RaAu2I6 (I4/mmm)

RaAu2I6 was modelled from RaAg2Cl6 (Immm; itself a constructed crystal) by replacing Ag by Au, then replacing Cl by I.

How was it computed?
Our DFT code relaxed the cell in PBEsol, with our DFT code's soft PAW datasets, plane waves to 540 eV, Gaussian smearing of 0.1 eV. That geometry also served for the hybrid HSE06 (VASP). A copy was also relaxed with the machine-learned potential PET-MAD-S 1.6.

Computing times, on virtual CPUs of a shared AMD EPYC server
Method | k-points | One run
PBEsol (our DFT code) | 6×6×6 | 63 s on 2 CPUs
SCAN+rVV10 (VASP) | 6×6×6 | not given
HSEsol (our DFT code) | 6×6×6 | 68 s on 16 CPUs
HSE06 (VASP) | 6×6×6 | not given
PET-MAD-S 1.6 | n/a | under 1 s on 1 CPU
One run is the wall time to compute the 9-atom cell from scratch, at fixed geometry with those k-points, plus any analysis of its bands, orbitals and charges, which differs between methods. HSE06 (VASP) takes its exact exchange from every second k-point along each axis.

The formation energy's elemental references include the I2 molecule. HSE06 tends to make a metal's bands too wide and its moments too large, so a GGA is often nearer to measurement. The density of states is a broadened average over interpolated bands, and can be 20% or more from the value at the Fermi level itself. A review of the runs doubts the volume per atom and density of states from SCAN+rVV10 (VASP) and HSEsol (our DFT code), as the cell's symmetry or starting geometry may have kept it from a lower structure.

Where are the atoms?
{"space_group": "I4/mmm (No. 139)", "abc_angstrom": [6.093, 6.093, 17.707], "angles": [90, 90, 90], "sites": [["I", "8g", 0, 0.5, 0.0996], ["I", "4e", 0, 0, 0.2546], ["Au", "4d", 0, 0.5, 0.25], ["Ra", "2b", 0, 0, 0.5]]}

What does the calculation predict?
Property | Method and value
Formation energy (eV/atom) | PBEsol gives −0.785, PET-MAD-S 1.6 gives −0.847
Volume per atom (Å³) | PBEsol gives 36.52, PET-MAD-S 1.6 gives 38.65
Bulk modulus (GPa) | PBEsol gives 31, PET-MAD-S 1.6 gives 27
Density of states at E_F (states/eV per atom) | PBEsol gives 0.39, HSE06 gives 0.29

It has no band gap in PBEsol, and the states at the Fermi level are mainly I p and Au d. It has none in HSEsol or HSE06 either. r2SCAN in our DFT code has no result, as it relaxes the crystal to another structure. The hybrid HSE06 in our DFT code has no result, as it relaxes the crystal to another structure.

What is known of its stability?
At 0 K, PBEsol finds no imaginary vibration at the zone centre, though PET-MAD-S 1.6 finds it unstable, with imaginary vibration in a supercell of 36 atoms (down to 31i cm⁻¹).